Relaxed crystal structures

Li5MnN4 (P-42m), relaxed in r2SCAN:
{"group": "P-42m", "cell": {"a": 4.508, "c": 4.591}, "sites": [["Mn", "1a", 0, 0, 0], ["N", "4n", 0.2155, 0.2155, 0.2227], ["Li", "1b", 0.5, 0.5, 0.5], ["Li", "1c", 0, 0, 0.5], ["Li", "1d", 0.5, 0.5, 0], ["Li", "2f", 0.5, 0, 0.5]]}

Li5MnN4 (P-42m), relaxed in r2SCAN:
{"group": "P-42m", "cell": {"a": 4.715, "c": 4.729}, "sites": [["Mn", "1a", 0, 0, 0], ["N", "4n", 0.2117, 0.2117, 0.1984], ["Li", "2e", 0.5, 0, 0], ["Li", "1d", 0.5, 0.5, 0], ["Li", "2f", 0.5, 0, 0.5]]}

Li11Co2N7 (P1), relaxed in r2SCAN:
{"group": "P1", "cell": {"a": 5.799, "b": 5.842, "c": 5.715, "alpha": 98.89, "beta": 100.3, "gamma": 100.88}, "sites": [["Co", "1a", 0.216, 0.216, 0.216], ["Co", "1a", 0.7207, 0.7463, 0.7242], ["N", "1a", -0.0413, -0.0274, -0.0184], ["N", "1a", 0.4949, 0.2434, 0.1156], ["N", "1a", 0.1094, 0.4946, 0.2396], ["N", "1a", 0.2657, 0.1212, 0.4957], ["N", "1a", 0.4242, 0.7019, 0.8194], ["N", "1a", 0.8112, 0.4698, 0.6921], ["N", "1a", 0.6795, 0.8111, 0.4267], ["Li", "1a", 0.2535, 0.0064, 0.8159], ["Li", "1a", 0.8538, 0.2799, -0.0386], ["Li", "1a", -0.0189, 0.8706, 0.3191], ["Li", "1a", 0.6265, 0.949, 0.0923], ["Li", "1a", 0.0895, 0.6662, 0.9556], ["Li", "1a", 0.6124, 0.1497, 0.4704], ["Li", "1a", 0.439, 0.576, 0.1419], ["Li", "1a", 0.1226, 0.4216, 0.5834], ["Li", "1a", 0.347, 0.7754, 0.4822], ["Li", "1a", 0.4892, 0.3758, 0.7806], ["Li", "1a", 0.7804, 0.4932, 0.3449]]}

Li5MnN4 (P-4m2), relaxed in r2SCAN:
{"group": "P-4m2", "cell": {"a": 6.408, "c": 4.774}, "sites": [["Mn", "1a", 0, 0, 0], ["Mn", "1c", 0.5, 0.5, 0.5], ["N", "4j", 0.2243, 0, 0.1866], ["N", "4k", 0.2808, 0.5, 0.3025], ["Li", "2g", 0, 0.5, 0.1055], ["Li", "4h", 0.2805, 0.2805, 0], ["Li", "4i", 0.2209, 0.2209, 0.5]]}
